Relaxed structures from a DFT study of one Ar atom in borosilicate glass with four B to 15 Si (modelled as Si30B8O72)

They can include metastable forms, forms that only their symmetry keeps from distorting, and reference structures, such as a clean host or a free molecule. Many lattices were held, and may come from another functional. Learned potentials proposed many of the starting structures, and made any amorphous part.

A cell of the film (8 B, 72 O and 30 Si atoms), relaxed in r2SCAN+rVV10:
110
Lattice="11.3768 0.2237 0.1267 0.2234 11.6565 -0.1698 0.1243 -0.1699 11.7415" pbc="T T T"
O 10.674 2.82 0.162
Si 9.318 6.742 0.434
O 10.171 5.376 0.488
Si 6.514 5.706 0.469
O 5.587 2.433 0.642
Si 11.303 4.238 0.649
O 3.49 4.091 0.844
O 10.651 10.876 0.83
O 7.831 6.456 0.999
Si 6.397 1.131 1.191
O 9.991 7.854 1.39
Si 4.849 3.59 1.534
O 7.868 1.573 1.68
O 5.858 4.843 1.673
O 0.419 3.821 2.058
Si 10.917 11.088 2.407
O 5.574 0.523 2.459
O 2.907 0.792 2.529
O 1.047 11.387 2.468
B 2.362 11.394 2.788
O 4.483 2.876 2.938
Si 9.795 8.382 2.905
Si 8.662 1.762 3.078
O 9.555 3.108 3.053
O 10.75 9.655 3.134
O 9.631 0.472 3.234
Si 4.332 1.266 3.167
O 8.254 8.852 3.152
Si 11.028 3.583 3.531
O 2.993 10.427 3.54
O 10.156 7.195 3.931
O 0.373 2.143 4.19
O 6.809 6.92 4.225
O 7.608 1.97 4.308
O 6.839 4.261 4.442
Si 7.358 8.438 4.428
O 10.947 4.804 4.568
O 6.15 9.477 4.668
O 4.332 1.041 4.766
B 2.722 9.989 4.809
B 7.062 3.027 4.997
Si 10.164 6.103 5.113
Si 7.109 5.671 5.218
O 1.445 9.751 5.207
B 3.343 1.625 5.503
Si 0.613 1.489 5.648
O 8.689 5.636 5.584
O 2.157 0.961 5.665
O 3.722 9.762 5.701
O 8.306 8.395 5.754
O 3.479 2.904 5.964
Si 5.283 9.691 6.029
O 11.102 0.389 6.062
O 6.726 2.881 6.317
Si 0.41 10.339 6.282
O 10.956 6.681 6.393
O 10.565 9.536 6.466
O 6.219 5.886 6.559
O 0.343 2.603 6.78
O 5.764 11.033 6.804
Si 9.067 9.195 6.923
O 5.578 8.426 7.012
O 3.669 6.672 7.063
O 8.348 10.614 7.122
B 3.841 3.181 7.246
O 9.118 2.812 7.336
B 2.996 5.543 7.425
Si 5.259 6.888 7.402
O 1.657 5.507 7.571
Si 7.541 2.613 7.675
O 3.743 4.433 7.723
Si 11.496 6.152 7.824
O 1.03 10.467 7.767
Si 7.044 11.269 7.777
Si 10.557 3.24 7.948
O 4.285 2.155 8.041
O 7.172 1.149 8.213
O 10.636 4.83 8.232
O 9.019 8.333 8.295
O 7.119 3.657 8.844
O 2.309 0.701 8.938
O 11.316 7.308 8.947
O 5.448 6.652 8.994
Si 1.92 10.891 9.033
O 6.741 10.556 9.194
O 10.791 2.436 9.322
O 3.142 9.868 9.25
Si 3.607 1.556 9.379
Si 10.017 8.088 9.551
O 4.682 0.64 10.136
B 7.546 3.661 10.143
B 3.868 9.204 10.192
O 10.376 9.506 10.231
O 3.104 2.743 10.319
O 3.556 5.34 10.38
Si 4.565 6.601 10.36
O 3.599 7.894 10.409
O 1.026 10.898 10.385
Si 5.822 11.049 10.419
O 8.488 2.77 10.584
O 9.748 0.478 10.732
Si 9.94 2.079 10.652
O 9.337 7.132 10.663
O 4.884 9.813 10.883
O 7.01 4.568 10.982
Si 10.872 10.85 10.975
Si 2.897 4.09 11.153
O 1.315 4.311 11.375
O 5.551 6.588 11.64
O 6.806 11.503 11.612

A cell of the film with one added Ar (1 Ar, 8 B, 72 O and 30 Si atoms), relaxed in r2SCAN+rVV10:
111
Lattice="11.7856 0.0793 0.0335 0.0795 11.3864 0.1625 0.0335 0.163 11.7142" pbc="T T T"
Si 0.34 0.469 0.063
O 5.368 9.318 0.149
Si 5.607 4.133 0.236
O 5.993 0.412 0.53
O 9.226 3.178 0.582
O 7.618 7.172 0.801
Si 8.566 8.445 1.16
Si 6.124 10.264 1.199
O 7.66 9.777 1.262
O 0.628 0.701 1.634
B 9.73 3.351 1.834
O 5.791 3.767 1.806
O 1.478 5.773 2.145
O 10.534 2.399 2.362
O 11.733 7.638 2.367
O 1.28 3.169 2.485
O 9.458 4.503 2.519
Si 0.261 1.911 2.635
O 9.212 8.26 2.624
O 5.367 10.128 2.622
B 1.145 6.991 2.678
O 3.608 4.397 2.985
Si 2.009 4.516 3.021
Si 5.098 3.837 3.257
Si 10.484 7.677 3.394
O 1.954 7.589 3.586
B 10.053 4.879 3.705
O 5.001 2.387 3.985
O 10.19 6.199 3.96
O 0.35 1.268 4.109
Si 5.209 9.547 4.109
O 2.955 0.793 4.187
O 5.948 4.776 4.262
O 6.162 8.251 4.304
O 1.358 10.128 4.318
O 3.727 9.116 4.549
Si 1.485 0.262 4.646
Ar 8.411 1.021 4.569
O 10.525 3.957 4.598
O 1.589 4.834 4.554
O 10.883 8.543 4.713
Si 2.159 8.761 4.672
Si 3.923 1.793 5.034
O 5.673 10.672 5.184
O 8.459 8.932 5.352
Si 7.172 7.991 5.539
O 7.51 6.411 5.573
O 3.063 2.98 5.699
Si 6.602 5.069 5.713
Si 2.005 4.162 5.969
Si 9.937 8.841 5.992
O 7.653 3.924 6.135
O 1.752 8.214 6.14
O 1.442 0.384 6.235
Si 10.858 4.048 6.193
O 4.581 0.98 6.278
B 5.014 11.054 6.327
O 0.6 3.563 6.544
O 10.711 5.595 6.626
O 5.415 5.273 6.802
O 10.404 10.169 6.768
O 2.753 5.248 6.903
O 9.76 3.124 6.955
O 6.57 8.38 6.983
B 8.391 3.23 7.057
O 9.88 7.71 7.141
O 4.649 10.159 7.297
B 9.884 6.373 7.356
O 4.134 7.515 7.399
Si 4.101 5.883 7.538
B 1.495 8.427 7.469
Si 5.203 8.695 7.747
Si 1.275 11.283 7.886
O 1.377 9.676 7.995
O 7.747 2.598 8.078
O 8.776 0.182 8.156
O 11.491 0.401 8.264
O 1.312 7.373 8.326
Si 10.277 10.809 8.257
O 9.11 5.838 8.369
O 2.344 0.551 8.628
Si 8.045 1.324 9.032
O 4.145 5.559 9.12
O 5.511 8.748 9.326
O 10.349 9.711 9.44
O 6.644 0.827 9.652
Si 9.822 5.518 9.795
O 11.24 6.262 9.754
Si 0.81 7.022 9.837
O 10.135 3.946 9.932
Si 3.024 11.536 10.228
O 8.98 1.64 10.306
O 3.378 9.953 10.282
O 4.202 1.075 10.397
O 1.935 6.07 10.523
Si 3.555 5.978 10.575
Si 4.568 8.915 10.633
O 0.453 8.343 10.723
Si 5.706 1.367 10.863
Si 10.951 9.409 10.919
Si 9.959 2.724 10.96
O 8.93 6.069 11
O 4.019 7.461 11.024
O 1.824 0.476 11.149
O 5.902 2.948 11.096
O 11.381 2.026 11.262
O 6.727 5.397 11.521
O 4.15 4.892 11.627
B 7.771 6.252 11.689
O 11.38 10.768 11.677
O 9.763 8.745 11.774

A cell of the film with one added Ar (1 Ar, 8 B, 72 O and 30 Si atoms), relaxed in r2SCAN+rVV10:
111
Lattice="11.7856 0.0793 0.0335 0.0795 11.3864 0.1625 0.0335 0.163 11.7142" pbc="T T T"
Si 0.304 0.45 0.072
Si 5.598 4.121 0.235
O 6.052 0.429 0.539
O 9.214 3.188 0.597
O 7.594 7.154 0.808
Si 8.555 8.417 1.174
Si 6.151 10.282 1.214
O 7.673 9.763 1.307
O 0.639 0.714 1.628
B 9.732 3.355 1.844
O 5.792 3.762 1.805
O 1.476 5.781 2.143
O 10.515 2.384 2.373
O 11.755 7.67 2.368
O 1.253 3.182 2.491
O 9.495 4.522 2.518
Si 0.251 1.911 2.639
O 9.216 8.216 2.629
O 5.361 10.147 2.62
B 1.163 7.007 2.669
O 3.599 4.384 2.971
Si 2.002 4.522 3.018
Si 5.091 3.836 3.253
Si 10.508 7.681 3.397
O 1.988 7.602 3.565
B 10.087 4.885 3.708
O 5 2.388 3.984
O 10.256 6.198 3.971
O 0.348 1.259 4.107
Si 5.22 9.563 4.109
O 2.954 0.799 4.193
O 5.928 4.782 4.263
O 6.176 8.267 4.29
O 1.368 10.124 4.34
O 10.526 3.952 4.604
O 1.598 4.849 4.554
O 3.743 9.127 4.565
Si 1.486 0.264 4.655
O 10.888 8.562 4.714
Si 2.177 8.756 4.673
Si 3.924 1.798 5.037
O 5.689 10.688 5.183
O 8.466 8.934 5.356
Si 7.177 7.994 5.528
O 7.511 6.413 5.556
O 3.068 2.99 5.7
Si 6.597 5.076 5.707
Si 2.01 4.172 5.967
Si 9.943 8.854 5.996
O 7.65 3.927 6.123
O 1.76 8.172 6.125
O 1.438 0.4 6.243
Si 10.859 4.05 6.197
O 4.583 0.987 6.28
B 5.022 11.063 6.325
O 0.604 3.564 6.532
O 10.723 5.597 6.635
O 5.421 5.288 6.808
O 10.391 10.187 6.775
O 2.759 5.256 6.904
O 9.754 3.133 6.959
O 6.568 8.374 6.971
B 8.384 3.245 7.057
O 9.907 7.72 7.144
O 4.656 10.164 7.29
B 9.909 6.386 7.369
O 4.132 7.526 7.412
B 1.481 8.397 7.448
Si 4.104 5.892 7.544
Si 5.21 8.703 7.744
Si 1.28 11.259 7.883
O 1.345 9.651 7.953
O 8.779 0.23 8.148
O 7.733 2.628 8.085
O 11.505 0.395 8.282
O 1.285 7.356 8.318
Si 10.268 10.833 8.263
O 9.145 5.862 8.392
O 2.385 0.466 8.619
Si 8.019 1.347 9.032
O 4.144 5.573 9.128
O 5.535 8.769 9.318
Ar 1.739 3.335 9.491
O 10.299 9.745 9.457
O 6.609 0.836 9.627
Si 9.839 5.519 9.821
O 11.273 6.236 9.816
O 10.126 3.938 9.942
Si 0.812 7.052 9.851
Si 3.012 11.468 10.245
O 8.928 1.655 10.326
O 3.368 9.886 10.309
O 4.182 1.001 10.465
Si 3.587 6.001 10.594
O 1.977 6.185 10.569
Si 4.614 8.909 10.642
O 0.425 8.387 10.699
Si 5.694 1.35 10.87
Si 10.906 9.42 10.927
Si 9.929 2.722 10.974
O 8.932 6.063 11.017
O 1.761 0.408 11.111
O 5.861 2.936 11.087
O 4.144 7.44 11.066
O 11.339 2.004 11.275
O 6.73 5.37 11.509
O 4.141 4.883 11.634
B 7.763 6.236 11.693
O 11.311 10.762 11.729
O 9.736 8.713 11.77
O 5.442 9.526 11.848

A cell of the film with one added Ar (1 Ar, 8 B, 72 O and 30 Si atoms), relaxed in r2SCAN+rVV10:
111
Lattice="11.7856 0.0793 0.0335 0.0795 11.3864 0.1625 0.0335 0.163 11.7142" pbc="T T T"
Si 0.338 0.497 0.028
Si 5.626 4.162 0.256
O 5.958 0.426 0.534
O 9.235 3.203 0.595
O 7.628 7.201 0.823
Si 8.573 8.478 1.175
Si 6.126 10.273 1.186
O 7.669 9.813 1.28
Ar 2.446 9.341 1.396
O 0.626 0.705 1.601
B 9.74 3.361 1.849
O 5.804 3.784 1.822
O 1.471 5.753 2.169
O 10.516 2.385 2.381
O 11.738 7.624 2.39
O 1.267 3.15 2.479
O 9.491 4.521 2.528
Si 0.249 1.892 2.627
O 9.229 8.29 2.634
O 5.351 10.097 2.595
B 1.125 6.949 2.739
O 3.599 4.369 2.982
Si 2.001 4.486 3.028
Si 5.091 3.826 3.265
Si 10.487 7.69 3.412
B 10.063 4.896 3.724
O 1.881 7.482 3.73
O 4.996 2.37 3.979
O 10.172 6.218 3.99
O 0.348 1.225 4.088
Si 5.204 9.507 4.08
O 2.954 0.768 4.185
O 5.919 4.766 4.285
O 6.183 8.229 4.271
O 1.374 10.088 4.308
O 3.729 9.042 4.516
Si 1.484 0.225 4.632
O 10.533 3.971 4.615
O 1.582 4.779 4.564
O 10.9 8.56 4.726
Si 2.158 8.724 4.713
Si 3.924 1.768 5.03
O 5.655 10.642 5.151
O 8.472 8.906 5.343
Si 7.181 7.97 5.515
O 7.506 6.389 5.575
O 3.064 2.943 5.715
Si 6.596 5.049 5.726
Si 2.007 4.126 5.982
Si 9.944 8.848 5.999
O 7.653 3.899 6.126
O 1.422 0.335 6.22
Si 10.862 4.044 6.211
O 1.779 8.267 6.213
O 4.593 0.951 6.265
B 5.004 11.022 6.298
O 0.6 3.539 6.566
O 10.728 5.59 6.655
O 5.425 5.239 6.834
O 10.383 10.189 6.768
O 2.758 5.221 6.904
O 6.57 8.375 6.949
O 9.759 3.118 6.961
B 8.39 3.224 7.062
O 9.911 7.718 7.147
O 4.623 10.124 7.257
B 9.901 6.384 7.37
O 4.146 7.483 7.392
Si 4.102 5.855 7.549
B 1.508 8.456 7.538
Si 5.205 8.674 7.718
Si 1.265 11.299 7.891
O 7.745 2.607 8.092
O 1.355 9.697 8.076
O 8.768 0.194 8.177
O 11.479 0.426 8.262
Si 10.27 10.825 8.261
O 9.112 5.866 8.379
O 1.35 7.386 8.377
O 2.352 0.6 8.586
Si 8.037 1.336 9.051
O 4.124 5.546 9.134
O 5.538 8.75 9.289
O 10.351 9.714 9.432
O 6.633 0.843 9.668
Si 9.821 5.541 9.805
O 11.254 6.257 9.762
O 10.104 3.963 9.931
Si 0.817 7.024 9.875
Si 2.959 0.207 10.026
O 3.442 10.023 10.228
O 8.967 1.653 10.329
O 4.189 1.158 10.386
Si 3.56 6.002 10.588
O 1.937 6.077 10.576
Si 4.597 8.948 10.59
O 0.441 8.348 10.746
Si 5.696 1.401 10.872
Si 10.947 9.426 10.914
Si 9.947 2.747 10.967
O 8.946 6.112 11.013
O 4.013 7.505 10.976
O 1.812 0.516 11.089
O 5.919 2.977 11.114
O 11.377 2.06 11.251
O 6.755 5.418 11.542
O 11.379 10.797 11.646
O 4.176 4.941 11.653
B 7.788 6.283 11.708
O 9.76 8.78 11.781
O 5.457 9.489 11.815

A cell of the film with one added Ar (1 Ar, 8 B, 72 O and 30 Si atoms), relaxed in r2SCAN+rVV10:
111
Lattice="11.7856 0.0793 0.0335 0.0795 11.3864 0.1625 0.0335 0.163 11.7142" pbc="T T T"
Si 0.35 0.473 0.084
Si 5.61 4.133 0.247
O 5.343 9.319 0.17
O 6.002 0.413 0.516
O 9.233 3.171 0.564
O 7.658 7.164 0.82
Si 8.586 8.454 1.163
O 7.659 9.773 1.247
Si 6.127 10.27 1.2
O 0.586 0.694 1.664
B 9.705 3.321 1.832
O 5.774 3.741 1.813
O 1.527 5.784 2.16
Ar 4.682 6.966 2.158
O 10.431 2.323 2.397
O 11.748 7.62 2.376
O 1.14 3.196 2.479
O 9.48 4.498 2.491
O 9.241 8.298 2.627
O 5.395 10.165 2.638
Si 0.18 1.896 2.662
B 1.165 6.99 2.702
O 3.55 4.227 2.975
Si 1.969 4.482 3.018
Si 5.076 3.785 3.264
Si 10.496 7.678 3.397
O 1.944 7.596 3.63
B 10.059 4.879 3.682
O 10.164 6.2 3.944
O 5.038 2.353 4.03
O 0.322 1.272 4.139
Si 5.223 9.587 4.125
O 2.937 0.827 4.197
O 5.89 4.773 4.258
O 6.177 8.299 4.341
O 1.357 10.145 4.33
O 3.735 9.15 4.543
O 10.543 3.961 4.574
O 1.584 4.828 4.554
Si 1.476 0.279 4.663
O 10.909 8.523 4.727
Si 2.17 8.786 4.69
Si 3.922 1.795 5.063
O 5.673 10.716 5.202
O 8.486 8.912 5.363
O 7.485 6.404 5.562
Si 7.186 7.993 5.559
O 3.08 3 5.72
Si 6.579 5.059 5.697
Si 2.006 4.17 5.973
Si 9.962 8.828 6.004
O 7.639 3.91 6.098
Si 10.861 4.045 6.172
O 1.785 8.259 6.17
O 1.452 0.391 6.254
O 4.542 0.977 6.322
B 5.004 11.062 6.35
O 0.601 3.562 6.542
O 10.712 5.592 6.605
O 5.409 5.255 6.805
O 10.421 10.163 6.77
O 9.754 3.121 6.917
O 2.744 5.274 6.894
B 8.384 3.226 7.023
O 6.602 8.381 7.011
O 9.903 7.704 7.16
O 4.652 10.146 7.302
B 9.896 6.364 7.354
O 4.165 7.51 7.422
Si 4.102 5.878 7.538
B 1.513 8.456 7.497
Si 5.228 8.695 7.764
Si 1.265 11.305 7.907
O 1.37 9.699 8.033
O 7.749 2.593 8.051
O 11.473 0.422 8.261
O 1.341 7.391 8.341
Si 10.276 10.809 8.255
O 8.848 11.557 8.306
O 9.119 5.818 8.357
O 2.311 0.586 8.666
Si 8.052 1.327 9.014
O 4.134 5.527 9.114
O 5.536 8.781 9.341
O 10.361 9.714 9.44
O 6.652 0.84 9.645
O 11.24 6.278 9.734
Si 9.832 5.516 9.787
Si 0.819 7.022 9.841
O 10.167 3.949 9.928
Si 2.944 0.175 10.088
O 9.003 1.644 10.275
O 3.382 9.98 10.279
O 4.21 1.099 10.389
O 1.928 6.05 10.527
Si 3.55 5.971 10.563
Si 4.565 8.934 10.628
O 0.464 8.34 10.732
Si 5.715 1.378 10.855
Si 9.977 2.722 10.947
Si 10.966 9.411 10.916
O 8.933 6.06 10.988
O 3.996 7.473 10.958
O 5.917 2.958 11.095
O 1.855 0.495 11.209
O 11.396 2.026 11.269
O 4.16 4.902 11.624
O 6.738 5.399 11.559
B 7.79 6.246 11.703
O 11.406 10.771 11.666
O 9.778 8.754 11.773

A cell of the film with one added Ar (1 Ar, 8 B, 72 O and 30 Si atoms), relaxed in r2SCAN+rVV10:
111
Lattice="11.7856 0.0793 0.0335 0.0795 11.3864 0.1625 0.0335 0.163 11.7142" pbc="T T T"
Si 0.379 0.534 0.124
Si 5.682 4.18 0.202
O 5.994 0.421 0.499
O 9.153 3.174 0.636
O 7.723 7.189 0.836
Si 6.152 10.249 1.09
Si 8.631 8.496 1.177
O 7.699 9.814 1.191
O 0.636 0.732 1.701
O 5.818 3.842 1.78
B 9.693 3.365 1.871
O 1.422 5.766 2.144
O 10.525 2.433 2.394
O 11.648 7.599 2.396
O 9.413 4.525 2.538
O 5.344 10.009 2.474
O 1.286 3.183 2.554
Si 0.248 1.942 2.696
B 1.076 6.977 2.68
O 9.193 8.371 2.682
O 3.609 4.471 2.955
Si 2.007 4.55 3.041
Si 5.1 3.901 3.216
Si 10.425 7.699 3.446
O 1.888 7.586 3.573
B 9.994 4.913 3.723
O 4.984 2.434 3.899
O 10.045 6.235 4.003
Si 5.198 9.505 3.991
O 2.945 0.816 4.111
O 0.332 1.284 4.167
O 5.957 4.811 4.244
O 6.195 8.257 4.264
O 1.36 10.145 4.264
O 3.719 9.062 4.434
Si 1.498 0.267 4.625
O 10.528 3.998 4.586
O 1.613 4.889 4.58
Si 2.143 8.769 4.63
O 10.868 8.534 4.769
Si 3.92 1.821 4.945
O 5.625 10.698 5.014
O 8.445 8.932 5.449
O 3.048 2.981 5.634
Si 7.128 8.021 5.564
Si 6.584 5.067 5.715
O 7.45 6.44 5.661
Si 1.991 4.142 5.969
O 7.655 3.926 6.111
O 1.722 8.274 6.114
Si 9.934 8.823 6.06
B 4.94 11.065 6.145
O 1.547 0.336 6.217
O 4.612 1.006 6.165
Si 10.85 4.04 6.182
O 0.586 3.525 6.512
O 10.71 5.577 6.649
O 5.375 5.189 6.789
O 10.438 10.141 6.825
O 9.752 3.1 6.921
O 6.43 8.475 6.947
B 8.385 3.216 7.028
O 2.719 5.155 6.991
O 4.427 10.152 7.027
O 4.053 7.457 7.163
O 9.888 7.685 7.202
B 9.887 6.345 7.395
Si 4.082 5.86 7.5
B 1.501 8.444 7.455
Si 4.977 8.726 7.574
Si 1.35 11.284 7.88
O 7.746 2.573 8.044
O 1.439 9.676 8.034
O 8.845 0.185 8.2
O 11.563 0.442 8.217
O 1.318 7.37 8.289
Si 10.357 10.835 8.291
O 9.115 5.793 8.402
O 2.396 0.559 8.64
Si 8.044 1.317 9.023
O 4.225 5.716 9.101
O 5.056 8.853 9.16
O 10.503 9.781 9.504
O 6.631 0.816 9.612
Ar 7.861 8.563 9.562
O 11.287 6.194 9.699
Si 9.857 5.485 9.816
Si 0.843 6.97 9.799
O 10.12 3.909 9.977
Si 2.927 0.298 10.136
O 8.899 1.653 10.345
O 4.231 1.179 10.373
O 1.973 6.01 10.46
Si 3.591 6.035 10.561
Si 4.417 8.998 10.626
O 3.232 10.098 10.572
O 0.507 8.256 10.735
Si 5.741 1.404 10.841
Si 9.883 2.712 11.02
Si 11.087 9.408 10.969
O 5.993 2.98 11.086
O 9.047 6.076 11.062
O 3.929 7.534 11.079
O 1.84 0.849 11.159
O 11.269 1.988 11.356
O 6.814 5.442 11.506
O 4.233 4.943 11.573
B 7.87 6.274 11.72
O 5.528 9.5 11.657
O 11.641 10.723 11.716
O 9.885 8.81 11.853

A cell of the film with one added Ar (1 Ar, 8 B, 72 O and 30 Si atoms), relaxed in r2SCAN+rVV10:
111
Lattice="11.7856 0.0793 0.0335 0.0795 11.3864 0.1625 0.0335 0.163 11.7142" pbc="T T T"
Si 0.33 0.447 0.1
O 5.358 9.305 0.188
Si 5.596 4.114 0.273
O 5.994 0.395 0.567
O 9.221 3.161 0.608
O 7.608 7.149 0.835
Si 8.556 8.42 1.197
Si 6.117 10.247 1.239
O 7.65 9.753 1.306
O 0.623 0.686 1.669
O 5.782 3.75 1.843
B 9.721 3.329 1.862
O 1.472 5.76 2.181
O 10.515 2.37 2.393
O 11.731 7.631 2.403
O 1.255 3.159 2.519
O 9.457 4.484 2.546
Si 0.246 1.893 2.67
B 1.142 6.979 2.713
O 9.204 8.233 2.66
O 5.357 10.117 2.662
O 3.593 4.368 3.017
Si 1.995 4.499 3.055
Si 5.085 3.817 3.293
Si 10.48 7.656 3.428
O 1.951 7.574 3.623
B 10.053 4.856 3.732
O 4.994 2.368 4.024
O 10.197 6.175 3.988
O 0.338 1.251 4.144
Si 5.202 9.533 4.147
O 2.944 0.779 4.221
O 5.928 4.762 4.299
O 6.153 8.235 4.339
O 1.348 10.112 4.357
Ar 8.394 0.945 4.537
O 10.519 3.933 4.627
O 1.579 4.819 4.589
O 3.719 9.104 4.59
Si 1.474 0.247 4.682
Si 2.152 8.746 4.71
O 10.874 8.521 4.751
Si 3.913 1.776 5.071
O 5.666 10.656 5.226
O 8.45 8.913 5.388
O 7.501 6.392 5.604
Si 7.163 7.972 5.573
O 3.054 2.965 5.734
Si 6.59 5.052 5.747
Si 1.996 4.147 6.004
Si 9.927 8.82 6.029
O 7.642 3.904 6.163
Si 10.847 4.027 6.222
O 1.744 8.197 6.177
O 1.433 0.372 6.271
O 4.567 0.961 6.316
B 5.004 11.036 6.367
O 0.59 3.548 6.579
O 10.694 5.575 6.652
O 5.408 5.257 6.841
O 10.396 10.148 6.804
O 2.745 5.233 6.937
O 9.749 3.101 6.981
O 6.561 8.359 7.017
B 8.38 3.209 7.084
O 9.869 7.689 7.178
O 4.644 10.142 7.339
B 9.872 6.352 7.389
O 4.126 7.498 7.442
B 1.487 8.412 7.506
Si 4.093 5.865 7.576
Si 5.198 8.677 7.787
Si 1.266 11.269 7.922
O 1.368 9.662 8.029
O 7.736 2.577 8.105
O 11.48 0.385 8.298
Si 10.267 10.791 8.293
O 8.844 11.55 8.35
O 9.102 5.814 8.402
O 1.304 7.36 8.363
O 2.335 0.535 8.665
Si 8.035 1.306 9.063
O 4.133 5.538 9.158
O 5.512 8.729 9.365
O 10.338 9.697 9.479
O 6.634 0.812 9.687
Si 9.815 5.499 9.829
O 11.23 6.248 9.786
Si 0.8 7.008 9.874
O 10.137 3.928 9.963
O 8.975 1.624 10.333
O 3.374 9.93 10.31
Si 3.016 11.512 10.264
O 4.192 1.051 10.442
Si 3.547 5.961 10.613
O 1.926 6.058 10.562
Si 4.565 8.896 10.669
O 0.442 8.329 10.76
Si 5.697 1.347 10.901
Si 9.956 2.705 10.989
O 8.922 6.046 11.034
Si 10.938 9.391 10.958
O 5.889 2.929 11.134
O 4.017 7.441 11.06
O 1.811 0.44 11.184
O 11.376 2.005 11.294
O 6.719 5.374 11.553
O 4.139 4.875 11.666
B 7.762 6.229 11.722
O 11.362 10.749 11.722
O 9.751 8.723 11.81

A cell of the film (8 B, 72 O and 30 Si atoms), relaxed in r2SCAN+rVV10:
110
Lattice="11.7856 0.0793 0.0335 0.0795 11.3864 0.1625 0.0335 0.163 11.7142" pbc="T T T"
Si 0.343 0.469 0.073
Si 5.607 4.136 0.243
O 5.371 9.318 0.155
O 5.999 0.411 0.532
O 9.239 3.184 0.578
O 7.626 7.169 0.807
Si 8.572 8.444 1.165
Si 6.129 10.264 1.204
O 7.663 9.775 1.267
O 0.621 0.705 1.645
B 9.73 3.346 1.836
O 5.79 3.773 1.813
O 1.477 5.78 2.153
O 10.499 2.372 2.379
O 11.747 7.659 2.375
O 1.236 3.182 2.494
O 9.481 4.51 2.509
Si 0.236 1.908 2.649
O 9.221 8.263 2.628
O 5.372 10.131 2.628
B 1.155 7 2.686
O 3.59 4.37 2.977
Si 1.994 4.515 3.025
Si 5.087 3.834 3.26
Si 10.495 7.684 3.397
O 1.967 7.592 3.595
B 10.071 4.883 3.697
O 5.003 2.386 3.991
O 10.209 6.202 3.955
O 0.341 1.266 4.122
Si 5.217 9.553 4.115
O 2.949 0.802 4.186
O 5.922 4.784 4.268
O 6.162 8.251 4.31
O 1.359 10.129 4.322
O 10.536 3.96 4.592
O 1.591 4.839 4.561
O 3.733 9.129 4.559
Si 1.484 0.264 4.651
O 10.888 8.543 4.723
Si 2.167 8.766 4.679
Si 3.921 1.794 5.038
O 5.685 10.678 5.19
O 8.461 8.926 5.354
Si 7.173 7.986 5.542
O 7.508 6.404 5.573
O 3.065 2.983 5.704
Si 6.594 5.066 5.714
Si 2.006 4.165 5.975
Si 9.936 8.839 5.999
O 7.643 3.911 6.122
O 1.759 8.221 6.148
O 1.451 0.383 6.241
Si 10.859 4.049 6.188
O 4.574 0.977 6.281
B 5.016 11.053 6.33
O 0.6 3.565 6.548
O 10.708 5.596 6.622
O 5.418 5.27 6.814
O 10.4 10.168 6.773
O 9.757 3.122 6.94
O 2.754 5.249 6.91
B 8.388 3.229 7.049
O 6.574 8.373 6.988
O 9.877 7.708 7.149
O 4.654 10.157 7.299
B 9.883 6.371 7.358
O 4.138 7.514 7.407
Si 4.103 5.882 7.546
B 1.499 8.432 7.476
Si 5.208 8.693 7.753
Si 1.275 11.287 7.893
O 1.374 9.68 8.004
O 7.75 2.603 8.078
O 8.776 0.187 8.159
O 11.489 0.407 8.263
O 1.318 7.377 8.331
Si 10.276 10.813 8.261
O 9.111 5.831 8.368
O 2.338 0.555 8.641
Si 8.048 1.331 9.034
O 4.144 5.557 9.128
O 5.517 8.751 9.331
O 10.351 9.718 9.446
O 6.647 0.835 9.656
Si 9.825 5.518 9.795
O 11.24 6.268 9.75
Si 0.811 7.024 9.841
O 10.148 3.947 9.929
Si 3.026 11.537 10.238
O 8.987 1.644 10.306
O 3.383 9.956 10.285
O 4.204 1.078 10.402
O 1.934 6.071 10.529
Si 3.555 5.981 10.581
Si 4.572 8.917 10.637
O 0.455 8.346 10.726
Si 5.708 1.37 10.868
Si 10.953 9.411 10.923
Si 9.97 2.726 10.959
O 8.932 6.067 10.999
O 4.018 7.464 11.025
O 5.902 2.95 11.105
O 1.831 0.472 11.166
O 11.389 2.027 11.265
O 6.731 5.397 11.525
O 4.151 4.897 11.635
B 7.775 6.25 11.692
O 11.383 10.769 11.684
O 9.766 8.745 11.777
